Relaxed structures from a DFT study of CH3C(CH)O adsorbed on Ru(10-15)

They can include metastable forms and reference structures, such as a clean host or a free molecule. Learned potentials proposed many of the starting structures, and made any amorphous part.

A slab (C3H4ORu80), relaxed in rev-vdW-DF2 with the first 40 atoms held:
88
Lattice="12.5651 0 0 -1.1695 10.7792 0 0 0 25" pbc="T T F"
Ru 6.883 0.747 6
Ru 6.591 3.442 6
Ru 6.299 6.136 6
Ru 6.006 8.831 6
Ru 0.308 0.034 6.134
Ru 0.016 2.728 6.134
Ru -0.276 5.423 6.134
Ru -0.569 8.118 6.134
Ru 4.544 1.856 6.803
Ru 4.252 4.551 6.803
Ru 3.96 7.246 6.803
Ru 3.667 9.941 6.803
Ru 10.535 1.143 6.937
Ru 10.242 3.838 6.937
Ru 9.95 6.533 6.937
Ru 9.657 9.227 6.937
Ru 2.498 0.271 7.607
Ru 2.205 2.966 7.607
Ru 1.913 5.661 7.607
Ru 1.621 8.355 7.607
Ru 8.196 2.252 7.741
Ru 7.903 4.947 7.741
Ru 7.611 7.642 7.741
Ru 7.318 10.337 7.741
Ru 0.159 1.381 8.411
Ru -0.134 4.075 8.411
Ru -0.426 6.77 8.411
Ru -0.718 9.465 8.411
Ru 6.149 0.667 8.544
Ru 5.857 3.362 8.544
Ru 5.564 6.057 8.544
Ru 5.272 8.752 8.544
Ru 10.385 2.49 9.214
Ru 10.092 5.185 9.214
Ru 9.8 7.88 9.214
Ru 9.508 10.574 9.214
Ru 3.81 1.777 9.348
Ru 3.518 4.471 9.348
Ru 3.225 7.166 9.348
Ru 2.933 9.861 9.348
Ru 8.361 0.917 10.024
Ru 8.06 3.592 10.02
Ru 7.755 6.301 10.005
Ru 7.47 8.994 10.007
Ru 1.766 0.19 10.111
Ru 1.473 2.885 10.118
Ru 1.179 5.582 10.112
Ru 0.893 8.268 10.116
Ru 6.001 2.018 10.791
Ru 5.706 4.709 10.801
Ru 5.416 7.403 10.793
Ru 5.12 10.1 10.803
Ru 11.97 1.293 10.944
Ru 11.684 3.999 10.945
Ru 11.392 6.677 10.945
Ru 11.09 9.38 10.934
Ru 3.927 0.419 11.644
Ru 3.629 3.119 11.647
Ru 3.338 5.816 11.647
Ru 3.054 8.514 11.636
Ru 9.329 5.125 11.699
Ru 9.042 7.799 11.73
Ru 8.754 10.475 11.739
Ru 9.602 2.425 11.848
Ru 1.606 1.516 12.331
Ru 1.299 4.244 12.33
Ru 0.983 6.912 12.337
Ru 0.703 9.614 12.321
Ru 7.53 0.798 12.475
Ru 7.235 3.534 12.477
Ru 6.96 6.21 12.467
Ru 6.671 8.908 12.471
Ru 11.914 2.628 13.066
Ru 11.591 5.32 13.12
Ru 11.301 8.067 13.088
Ru 11.04 10.714 13.085
Ru 5.31 1.939 13.229
Ru 5.013 4.641 13.234
Ru 4.732 7.333 13.228
Ru 4.435 10.021 13.238
C 10.049 2.551 14.002
H 9.682 1.621 14.458
O 10.362 4.842 14.667
C 9.826 3.681 14.852
H 8.352 2.683 16.078
C 9.005 3.564 16.105
H 8.405 4.475 16.238
H 9.678 3.482 16.974

A slab (C3H4ORu80), relaxed in rev-vdW-DF2 with the first 40 atoms held:
88
Lattice="12.5651 0 0 -1.1695 10.7792 0 0 0 25" pbc="T T F"
Ru 6.883 0.747 6
Ru 6.591 3.442 6
Ru 6.299 6.136 6
Ru 6.006 8.831 6
Ru 0.308 0.034 6.134
Ru 0.016 2.728 6.134
Ru -0.276 5.423 6.134
Ru -0.569 8.118 6.134
Ru 4.544 1.856 6.803
Ru 4.252 4.551 6.803
Ru 3.96 7.246 6.803
Ru 3.667 9.941 6.803
Ru 10.535 1.143 6.937
Ru 10.242 3.838 6.937
Ru 9.95 6.533 6.937
Ru 9.657 9.227 6.937
Ru 2.498 0.271 7.607
Ru 2.205 2.966 7.607
Ru 1.913 5.661 7.607
Ru 1.621 8.355 7.607
Ru 8.196 2.252 7.741
Ru 7.903 4.947 7.741
Ru 7.611 7.642 7.741
Ru 7.318 10.337 7.741
Ru 0.159 1.381 8.411
Ru -0.134 4.075 8.411
Ru -0.426 6.77 8.411
Ru -0.718 9.465 8.411
Ru 6.149 0.667 8.544
Ru 5.857 3.362 8.544
Ru 5.564 6.057 8.544
Ru 5.272 8.752 8.544
Ru 10.385 2.49 9.214
Ru 10.092 5.185 9.214
Ru 9.8 7.88 9.214
Ru 9.508 10.574 9.214
Ru 3.81 1.777 9.348
Ru 3.518 4.471 9.348
Ru 3.225 7.166 9.348
Ru 2.933 9.861 9.348
Ru 8.348 0.908 10.008
Ru 8.063 3.612 10.014
Ru 7.758 6.288 9.986
Ru 7.476 8.986 10.02
Ru 1.766 0.191 10.117
Ru 1.477 2.885 10.111
Ru 1.185 5.577 10.108
Ru 0.889 8.281 10.111
Ru 5.998 2.007 10.797
Ru 5.704 4.704 10.796
Ru 5.405 7.407 10.801
Ru 5.124 10.108 10.791
Ru 11.963 1.299 10.931
Ru 11.675 4 10.95
Ru 11.405 6.695 10.948
Ru 11.094 9.37 10.947
Ru 3.926 0.433 11.64
Ru 3.647 3.116 11.643
Ru 3.34 5.81 11.634
Ru 3.052 8.514 11.647
Ru 9.624 2.413 11.74
Ru 8.743 10.499 11.74
Ru 9.363 5.089 11.836
Ru 9.048 7.828 11.775
Ru 1.569 1.531 12.319
Ru 1.286 4.232 12.325
Ru 1.055 6.92 12.307
Ru 0.708 9.62 12.331
Ru 7.556 0.822 12.471
Ru 7.236 3.478 12.474
Ru 6.923 6.22 12.515
Ru 6.637 8.935 12.473
Ru 11.896 2.637 13.082
Ru 11.696 5.339 13.114
Ru 11.357 8.051 13.134
Ru 11.012 10.755 13.077
Ru 5.313 1.94 13.235
Ru 4.999 4.622 13.23
Ru 4.696 7.344 13.237
Ru 4.429 10.029 13.229
C 8.856 6.397 13.371
H 7.841 6.149 14.038
C 9.694 7.075 14.36
O 10.912 6.548 14.647
H 8.262 8.52 15.078
C 9.09 7.905 15.46
H 9.848 8.562 15.908
H 8.703 7.238 16.251

A slab (C3H4ORu80), relaxed in rev-vdW-DF2 with the first 40 atoms held:
88
Lattice="12.5651 0 0 -1.1695 10.7792 0 0 0 25" pbc="T T F"
Ru 6.883 0.747 6
Ru 6.591 3.442 6
Ru 6.299 6.136 6
Ru 6.006 8.831 6
Ru 0.308 0.034 6.134
Ru 0.016 2.728 6.134
Ru -0.276 5.423 6.134
Ru -0.569 8.118 6.134
Ru 4.544 1.856 6.803
Ru 4.252 4.551 6.803
Ru 3.96 7.246 6.803
Ru 3.667 9.941 6.803
Ru 10.535 1.143 6.937
Ru 10.242 3.838 6.937
Ru 9.95 6.533 6.937
Ru 9.657 9.227 6.937
Ru 2.498 0.271 7.607
Ru 2.205 2.966 7.607
Ru 1.913 5.661 7.607
Ru 1.621 8.355 7.607
Ru 8.196 2.252 7.741
Ru 7.903 4.947 7.741
Ru 7.611 7.642 7.741
Ru 7.318 10.337 7.741
Ru 0.159 1.381 8.411
Ru -0.134 4.075 8.411
Ru -0.426 6.77 8.411
Ru -0.718 9.465 8.411
Ru 6.149 0.667 8.544
Ru 5.857 3.362 8.544
Ru 5.564 6.057 8.544
Ru 5.272 8.752 8.544
Ru 10.385 2.49 9.214
Ru 10.092 5.185 9.214
Ru 9.8 7.88 9.214
Ru 9.508 10.574 9.214
Ru 3.81 1.777 9.348
Ru 3.518 4.471 9.348
Ru 3.225 7.166 9.348
Ru 2.933 9.861 9.348
Ru 8.352 0.907 10.016
Ru 8.065 3.599 10.033
Ru 7.771 6.293 10.024
Ru 7.468 8.988 10.007
Ru 1.763 0.196 10.118
Ru 1.471 2.886 10.114
Ru 1.176 5.581 10.111
Ru 0.891 8.276 10.114
Ru 5.996 2.018 10.795
Ru 5.706 4.709 10.798
Ru 5.415 7.399 10.796
Ru 5.116 10.098 10.803
Ru 11.967 1.299 10.941
Ru 11.687 3.992 10.933
Ru 11.389 6.699 10.932
Ru 11.087 9.385 10.932
Ru 3.922 0.417 11.639
Ru 3.627 3.116 11.646
Ru 3.333 5.819 11.643
Ru 3.052 8.52 11.633
Ru 9.037 7.812 11.736
Ru 8.748 10.471 11.732
Ru 9.584 2.387 11.804
Ru 9.299 5.112 11.801
Ru 1.575 1.545 12.338
Ru 1.297 4.232 12.338
Ru 0.997 6.926 12.331
Ru 0.693 9.618 12.324
Ru 7.523 0.795 12.476
Ru 7.216 3.508 12.478
Ru 6.938 6.224 12.474
Ru 6.666 8.903 12.472
Ru 11.886 2.655 13.1
Ru 11.669 5.362 13.078
Ru 11.306 8.073 13.081
Ru 11.03 10.723 13.085
Ru 5.292 1.932 13.231
Ru 5 4.637 13.231
Ru 4.716 7.33 13.23
Ru 4.428 10.017 13.239
C 9.851 2.554 13.861
O 9.832 4.975 13.955
H 9.711 1.688 14.522
C 10.067 3.776 14.536
C 10.27 3.862 16.024
H 10.966 4.672 16.28
H 10.649 2.916 16.43
H 9.3 4.091 16.499

A slab (C3H4ORu80), relaxed in rev-vdW-DF2 with the first 40 atoms held:
88
Lattice="12.5651 0 0 -1.1695 10.7792 0 0 0 25" pbc="T T F"
Ru 6.883 0.747 6
Ru 6.591 3.442 6
Ru 6.299 6.136 6
Ru 6.006 8.831 6
Ru 0.308 0.034 6.134
Ru 0.016 2.728 6.134
Ru -0.276 5.423 6.134
Ru -0.569 8.118 6.134
Ru 4.544 1.856 6.803
Ru 4.252 4.551 6.803
Ru 3.96 7.246 6.803
Ru 3.667 9.941 6.803
Ru 10.535 1.143 6.937
Ru 10.242 3.838 6.937
Ru 9.95 6.533 6.937
Ru 9.657 9.227 6.937
Ru 2.498 0.271 7.607
Ru 2.205 2.966 7.607
Ru 1.913 5.661 7.607
Ru 1.621 8.355 7.607
Ru 8.196 2.252 7.741
Ru 7.903 4.947 7.741
Ru 7.611 7.642 7.741
Ru 7.318 10.337 7.741
Ru 0.159 1.381 8.411
Ru -0.134 4.075 8.411
Ru -0.426 6.77 8.411
Ru -0.718 9.465 8.411
Ru 6.149 0.667 8.544
Ru 5.857 3.362 8.544
Ru 5.564 6.057 8.544
Ru 5.272 8.752 8.544
Ru 10.385 2.49 9.214
Ru 10.092 5.185 9.214
Ru 9.8 7.88 9.214
Ru 9.508 10.574 9.214
Ru 3.81 1.777 9.348
Ru 3.518 4.471 9.348
Ru 3.225 7.166 9.348
Ru 2.933 9.861 9.348
Ru 8.352 0.897 10.02
Ru 8.047 3.606 10.005
Ru 7.763 6.299 10.007
Ru 7.483 9.001 10.024
Ru 1.765 0.19 10.118
Ru 1.471 2.887 10.112
Ru 1.185 5.573 10.116
Ru 0.889 8.275 10.111
Ru 5.999 2.014 10.801
Ru 5.709 4.708 10.793
Ru 5.412 7.405 10.803
Ru 5.124 10.102 10.791
Ru 11.977 1.305 10.945
Ru 11.685 3.982 10.945
Ru 11.383 6.685 10.934
Ru 11.093 9.377 10.944
Ru 3.922 0.424 11.647
Ru 3.63 3.122 11.647
Ru 3.347 5.819 11.636
Ru 3.05 8.503 11.644
Ru 9.621 2.431 11.699
Ru 9.334 5.104 11.73
Ru 9.046 7.78 11.739
Ru 8.725 10.509 11.847
Ru 1.591 1.549 12.33
Ru 1.275 4.217 12.337
Ru 0.996 6.92 12.321
Ru 0.729 9.6 12.331
Ru 7.527 0.839 12.477
Ru 7.252 3.515 12.467
Ru 6.963 6.213 12.47
Ru 6.653 8.883 12.475
Ru 11.883 2.626 13.12
Ru 11.593 5.372 13.088
Ru 11.332 8.019 13.085
Ru 11.037 10.713 13.066
Ru 5.305 1.946 13.234
Ru 5.024 4.638 13.228
Ru 4.727 7.326 13.238
Ru 4.433 10.024 13.229
C 9.172 10.637 14.002
H 8.803 9.707 14.458
O 10.654 2.148 14.667
C 10.114 0.988 14.849
C 9.279 0.878 16.094
H 7.483 10.758 16.082
H 8.649 1.774 16.194
H 9.942 0.842 16.974

A slab (C3H4ORu80), relaxed in rev-vdW-DF2 with the first 40 atoms held:
88
Lattice="12.5651 0 0 -1.1695 10.7792 0 0 0 25" pbc="T T F"
Ru 6.883 0.747 6
Ru 6.591 3.442 6
Ru 6.299 6.136 6
Ru 6.006 8.831 6
Ru 0.308 0.034 6.134
Ru 0.016 2.728 6.134
Ru -0.276 5.423 6.134
Ru -0.569 8.118 6.134
Ru 4.544 1.856 6.803
Ru 4.252 4.551 6.803
Ru 3.96 7.246 6.803
Ru 3.667 9.941 6.803
Ru 10.535 1.143 6.937
Ru 10.242 3.838 6.937
Ru 9.95 6.533 6.937
Ru 9.657 9.227 6.937
Ru 2.498 0.271 7.607
Ru 2.205 2.966 7.607
Ru 1.913 5.661 7.607
Ru 1.621 8.355 7.607
Ru 8.196 2.252 7.741
Ru 7.903 4.947 7.741
Ru 7.611 7.642 7.741
Ru 7.318 10.337 7.741
Ru 0.159 1.381 8.411
Ru -0.134 4.075 8.411
Ru -0.426 6.77 8.411
Ru -0.718 9.465 8.411
Ru 6.149 0.667 8.544
Ru 5.857 3.362 8.544
Ru 5.564 6.057 8.544
Ru 5.272 8.752 8.544
Ru 10.385 2.49 9.214
Ru 10.092 5.185 9.214
Ru 9.8 7.88 9.214
Ru 9.508 10.574 9.214
Ru 3.81 1.777 9.348
Ru 3.518 4.471 9.348
Ru 3.225 7.166 9.348
Ru 2.933 9.861 9.348
Ru 8.346 0.905 10.014
Ru 8.057 3.602 10.006
Ru 7.767 6.299 10.018
Ru 7.471 8.996 9.992
Ru 1.767 0.194 10.114
Ru 1.475 2.886 10.114
Ru 1.182 5.581 10.115
Ru 0.894 8.275 10.117
Ru 6.001 2.017 10.795
Ru 5.71 4.714 10.798
Ru 5.414 7.42 10.778
Ru 5.121 10.106 10.778
Ru 11.967 1.3 10.935
Ru 11.676 3.993 10.934
Ru 11.386 6.691 10.936
Ru 11.086 9.384 10.936
Ru 3.921 0.431 11.648
Ru 3.322 5.809 11.636
Ru 3.051 8.522 11.632
Ru 9.624 2.408 11.743
Ru 3.635 3.121 11.653
Ru 9.336 5.103 11.744
Ru 9.055 7.801 11.726
Ru 8.742 10.491 11.745
Ru 1.577 1.537 12.325
Ru 1.285 4.228 12.326
Ru 0.996 6.923 12.323
Ru 0.696 9.619 12.322
Ru 7.538 0.811 12.47
Ru 7.263 3.516 12.466
Ru 6.97 6.196 12.473
Ru 6.692 8.911 12.515
Ru 11.882 2.653 13.08
Ru 11.591 5.35 13.08
Ru 11.307 8.043 13.082
Ru 11.01 10.739 13.081
Ru 5.319 1.966 13.226
Ru 5.022 4.607 13.224
Ru 4.707 7.298 13.254
Ru 4.396 10.044 13.272
C 6.511 8 14.348
H 7.242 7.273 14.748
O 4.78 9.475 15.146
C 5.478 8.348 15.267
H 5.812 6.674 16.593
C 5.254 7.617 16.562
H 4.182 7.41 16.7
H 5.574 8.257 17.4
